Relaxed crystal structures

Sr2LaN2 (R-3m), relaxed in rev-vdW-DF2:
{"group": "R-3m", "cell": {"a": 3.774, "c": 29.811}, "sites": [["Sr", "6c", 0, 0, 0.2362], ["La", "3a", 0, 0, 0], ["N", "6c", 0, 0, 0.3837]]}

Ni5SbSe2 (I4/mmm), relaxed in r2SCAN+rVV10:
{"group": "I4/mmm", "cell": {"a": 3.705, "c": 17.75}, "sites": [["Ni", "2a", 0, 0, 0], ["Ni", "8g", 0, 0.5, 0.1013], ["Sb", "2b", 0, 0, 0.5], ["Se", "4e", 0, 0, 0.1799]]}

Ni11Ge2Se4 (P-4m2), relaxed in r2SCAN+rVV10:
{"group": "P-4m2", "cell": {"a": 3.604, "c": 18.101}, "sites": [["Ni", "1a", 0, 0, 0], ["Se", "2g", 0, 0.5, 0.0768], ["Ni", "2e", 0, 0, 0.1611], ["Ni", "2f", 0.5, 0.5, 0.1593], ["Ni", "2g", 0, 0.5, 0.2545], ["Ge", "2g", 0, 0.5, 0.7462], ["Ni", "2e", 0, 0, 0.3486], ["Ni", "2f", 0.5, 0.5, 0.3485], ["Se", "2g", 0, 0.5, 0.4293]]}
